Relaxed structures: P21/m HfSe3(001) on Ima2 Ca2Al2O5(010)

4 cells of HfSe3(001) on 1 of Ca2Al2O5(010), with [100] along [001]; the film is strained by −3.0% and −3.5% in the plane and +2.6% along its normal. The learned potential PET-MAD placed the film on the substrate, for up to three pairs of terminations. DFT then relaxed up to 6 Å on each side of the interface, with the rest of the substrate held and the rest of the film rigid, and the same atoms of each slab alone.

The interface (28 Al, 28 Ca, 24 Hf, 70 O and 72 Se atoms), relaxed in r2SCAN+rVV10:
222
Lattice="5.2142 0 0 0 14.3772 0 0 0 60.48" pbc="T T F"
O 1.18 7.242 7.109
O 1.181 14.325 7.111
O 0.648 10.782 7.456
O 2.862 5.177 7.847
O 2.862 2.013 7.855
Al 2.284 10.78 7.885
Ca 5.212 1.569 7.983
Ca 5.211 5.621 7.971
Ca 5.213 8.822 8.196
Ca 5.213 12.743 8.195
Al 2.467 0.213 8.275
Al 2.467 6.979 8.274
O 2.881 9.244 8.38
O 2.881 12.314 8.383
Al 2.478 3.597 8.509
O 0.705 3.598 8.857
O 3.99 0.144 9.375
O 3.99 7.039 9.377
O 1.393 0.234 9.683
O 1.393 6.954 9.683
O 3.278 3.597 10.101
Al 5.033 3.596 10.435
O 0.16 9.209 10.545
O 0.159 12.358 10.545
Ca 2.641 8.728 10.694
Ca 2.642 12.837 10.693
Al 0.059 7.196 10.87
Al 0.059 14.366 10.871
Ca 2.648 1.59 11.035
Ca 2.646 5.601 11.036
O 0.1 2.046 11.181
O 0.103 5.143 11.185
Al 5.027 10.783 11.241
O 3.263 10.783 11.586
O 3.935 7.336 12.156
O 3.934 14.229 12.155
O 1.328 7.34 12.271
O 1.328 14.226 12.271
O 0.645 10.783 12.826
Al 2.401 10.783 13.157
O 2.733 2.027 13.263
O 2.733 5.162 13.263
Ca 0.016 1.544 13.43
Ca 0.016 5.645 13.43
Al 2.657 0 13.558
Al 2.657 7.189 13.558
Ca 0.016 8.732 13.687
Ca 0.016 12.834 13.687
O 2.733 9.216 13.854
O 2.733 12.35 13.854
Al 2.401 3.594 13.96
O 0.645 3.594 14.291
O 1.347 0.146 14.893
O 3.955 0.146 14.919
O 1.347 7.043 14.893
O 3.955 7.043 14.919
O 3.252 3.594 15.521
Al 5.008 3.594 15.853
O 0.126 9.216 15.959
O 0.126 12.35 15.959
Ca 2.623 8.732 16.126
Ca 2.623 12.834 16.126
Al 0.05 0 16.254
Al 0.05 7.189 16.254
Ca 2.623 1.544 16.382
Ca 2.623 5.645 16.382
O 0.126 2.027 16.549
O 0.126 5.162 16.549
Al 5.008 10.783 16.655
O 3.252 10.783 16.987
O 1.347 7.335 17.615
O 3.955 7.335 17.589
O 1.347 14.231 17.615
O 3.955 14.231 17.589
O 0.645 10.783 18.217
Al 2.401 10.783 18.548
O 2.733 2.027 18.654
O 2.733 5.162 18.654
Ca 0.016 1.544 18.821
Ca 0.016 5.645 18.821
Al 2.657 0 18.95
Al 2.657 7.189 18.95
Ca 0.016 8.732 19.078
Ca 0.016 12.834 19.078
O 2.733 9.216 19.245
O 2.733 12.35 19.245
Al 2.401 3.594 19.351
O 0.645 3.594 19.682
O 1.324 0.152 20.241
O 1.323 7.054 20.232
O 3.934 0.143 20.344
O 3.926 7.04 20.394
O 3.265 3.598 20.918
Al 5.028 3.613 21.267
O 0.063 9.222 21.341
O 0.121 12.309 21.326
Ca 2.666 8.793 21.44
Ca 2.638 12.804 21.478
Al 0.088 7.186 21.643
Al 0.045 14.365 21.637
Ca 2.635 1.537 21.789
Ca 2.676 5.608 21.909
O 0.143 2.035 21.959
O 0.171 5.193 21.964
Al 5.018 10.775 22.092
O 3.256 10.803 22.413
O 1.436 7.455 22.821
O 1.376 14.168 22.83
O 3.983 14.193 23.071
O 4.027 7.318 23.26
O 0.677 10.769 23.676
Al 2.453 10.85 24.002
O 3.031 4.787 24.065
O 2.842 1.813 24.227
Al 2.503 7.57 24.213
Al 2.447 14.263 24.24
Ca 5.181 1.603 24.254
Ca 0.031 5.49 24.324
Ca 5.18 12.806 24.542
Ca 0.004 8.786 24.696
O 2.869 9.289 24.675
O 2.812 12.427 24.658
Al 2.33 3.394 24.755
O 0.661 3.519 25.037
O 1.118 0.064 25.407
O 1.313 7.117 25.387
Se 2.46 2.74 27.58
Se 4.492 6.309 27.603
Se 4.627 9.929 27.687
Se 4.513 13.53 27.657
Se 2.24 9.896 27.904
Se 4.806 2.703 27.995
Se 2.147 6.296 28.024
Se 2.159 13.483 28.013
Hf 3.471 0.91 29.467
Hf 3.486 4.519 29.46
Hf 3.464 8.087 29.456
Hf 3.465 11.717 29.472
Se 0.867 0.923 30.486
Se 0.873 4.517 30.486
Se 0.857 8.114 30.479
Se 0.858 11.704 30.486
Se 3.46 2.721 31.471
Se 3.485 6.313 31.481
Se 3.471 9.902 31.47
Se 3.483 13.506 31.486
Hf 0.866 2.72 32.491
Hf 0.866 6.314 32.491
Hf 0.866 9.909 32.491
Hf 0.866 13.503 32.491
Se 4.895 0.848 34.147
Se 2.044 1.008 34.149
Se 4.895 4.442 34.147
Se 2.044 4.603 34.149
Se 4.895 8.037 34.147
Se 2.044 8.197 34.149
Se 4.895 11.631 34.147
Se 2.044 11.791 34.149
Se 1.093 2.615 37.478
Se 3.448 2.816 37.467
Se 1.093 6.209 37.478
Se 3.448 6.41 37.467
Se 1.093 9.803 37.478
Se 3.448 10.005 37.467
Se 1.093 13.397 37.478
Se 3.448 13.599 37.467
Hf 2.275 0.92 39.14
Hf 2.275 4.514 39.14
Hf 2.275 8.109 39.14
Hf 2.275 11.703 39.14
Se 4.884 0.926 40.145
Se 4.884 4.52 40.145
Se 4.884 8.114 40.145
Se 4.884 11.709 40.145
Se 2.277 2.716 41.143
Se 2.277 6.31 41.143
Se 2.277 9.905 41.143
Se 2.277 13.499 41.143
Hf 4.886 2.72 42.153
Hf 4.886 6.314 42.153
Hf 4.886 9.909 42.153
Hf 4.886 13.503 42.153
Se 3.701 0.848 43.809
Se 0.85 1.008 43.811
Se 3.701 4.442 43.809
Se 0.85 4.603 43.811
Se 3.701 8.037 43.809
Se 0.85 8.197 43.811
Se 3.701 11.631 43.809
Se 0.85 11.791 43.811
Se 5.114 2.615 47.139
Se 2.254 2.816 47.129
Se 5.114 6.209 47.139
Se 2.254 6.41 47.129
Se 5.114 9.803 47.139
Se 2.254 10.005 47.129
Se 5.114 13.397 47.139
Se 2.254 13.599 47.129
Hf 1.081 0.92 48.802
Hf 1.081 4.514 48.802
Hf 1.081 8.109 48.802
Hf 1.081 11.703 48.802
Se 3.688 0.922 49.811
Se 3.688 4.516 49.811
Se 3.688 8.11 49.811
Se 3.688 11.704 49.811
Se 1.081 2.716 50.802
Se 1.081 6.311 50.802
Se 1.081 9.905 50.802
Se 1.081 13.499 50.802
Hf 3.687 2.719 51.828
Hf 3.687 6.313 51.828
Hf 3.687 9.907 51.828
Hf 3.687 13.501 51.828
Se 2.498 0.932 53.47
Se 4.879 0.912 53.458
Se 2.498 4.527 53.47
Se 4.879 4.506 53.458
Se 2.498 8.121 53.47
Se 4.879 8.101 53.458
Se 2.498 11.715 53.47
Se 4.879 11.695 53.458

The strained slab of P21/m HfSe3(001) alone (24 Hf and 72 Se atoms), relaxed in r2SCAN+rVV10:
96
Lattice="5.2142 0 0 0 14.3772 0 0 0 40.32" pbc="T T F"
Se 2.325 2.819 7.324
Se 4.677 6.384 7.332
Se 2.322 10.007 7.328
Se 2.306 13.601 7.349
Se 4.683 13.574 7.341
Se 4.703 2.79 7.366
Se 2.3 6.413 7.359
Se 4.7 9.981 7.362
Hf 3.499 1.007 8.995
Hf 3.499 4.601 8.995
Hf 3.499 8.196 8.995
Hf 3.499 11.791 8.995
Se 0.892 1.008 10.007
Se 0.892 4.602 10.007
Se 0.892 8.197 10.007
Se 0.892 11.791 10.007
Se 3.499 2.804 11.002
Se 3.501 6.399 11.002
Se 3.499 9.993 11.002
Se 3.501 13.587 11.002
Hf 0.894 2.803 12.013
Hf 0.894 6.397 12.013
Hf 0.894 9.992 12.013
Hf 0.894 13.586 12.013
Se 4.922 0.931 13.669
Se 2.072 1.092 13.671
Se 4.922 4.526 13.669
Se 2.072 4.686 13.671
Se 4.922 8.12 13.669
Se 2.072 8.28 13.671
Se 4.922 11.714 13.669
Se 2.072 11.875 13.671
Se 1.121 2.698 16.999
Se 3.476 2.899 16.989
Se 1.121 6.292 16.999
Se 3.476 6.494 16.989
Se 1.121 9.886 16.999
Se 3.476 10.088 16.989
Se 1.121 13.481 16.999
Se 3.476 13.682 16.989
Hf 2.302 1.003 18.661
Hf 2.302 4.598 18.661
Hf 2.302 8.192 18.661
Hf 2.302 11.786 18.661
Se 4.912 1.009 19.666
Se 4.912 4.603 19.666
Se 4.912 8.198 19.666
Se 4.912 11.792 19.666
Se 2.305 2.799 20.664
Se 2.305 6.394 20.664
Se 2.305 9.988 20.664
Se 2.305 13.582 20.664
Hf 4.914 2.803 21.674
Hf 4.914 6.397 21.674
Hf 4.914 9.992 21.674
Hf 4.914 13.586 21.674
Se 3.729 0.931 23.33
Se 0.878 1.092 23.332
Se 3.729 4.526 23.33
Se 0.878 4.686 23.332
Se 3.729 8.12 23.33
Se 0.878 8.28 23.332
Se 3.729 11.714 23.33
Se 0.878 11.875 23.332
Se 5.141 2.698 26.66
Se 2.282 2.899 26.65
Se 5.141 6.292 26.66
Se 2.282 6.494 26.65
Se 5.141 9.886 26.66
Se 2.282 10.088 26.65
Se 5.141 13.481 26.66
Se 2.282 13.682 26.65
Hf 1.109 1.003 28.323
Hf 1.109 4.598 28.323
Hf 1.109 8.192 28.323
Hf 1.109 11.786 28.323
Se 3.716 1.005 29.332
Se 3.716 4.599 29.332
Se 3.716 8.194 29.332
Se 3.716 11.788 29.332
Se 1.109 2.8 30.323
Se 1.109 6.394 30.323
Se 1.109 9.988 30.323
Se 1.109 13.583 30.323
Hf 3.715 2.802 31.349
Hf 3.715 6.396 31.349
Hf 3.715 9.99 31.349
Hf 3.715 13.585 31.349
Se 2.526 1.016 32.991
Se 4.907 0.996 32.98
Se 2.526 4.61 32.991
Se 4.907 4.59 32.98
Se 2.526 8.204 32.991
Se 4.907 8.184 32.98
Se 2.526 11.798 32.991
Se 4.907 11.778 32.98
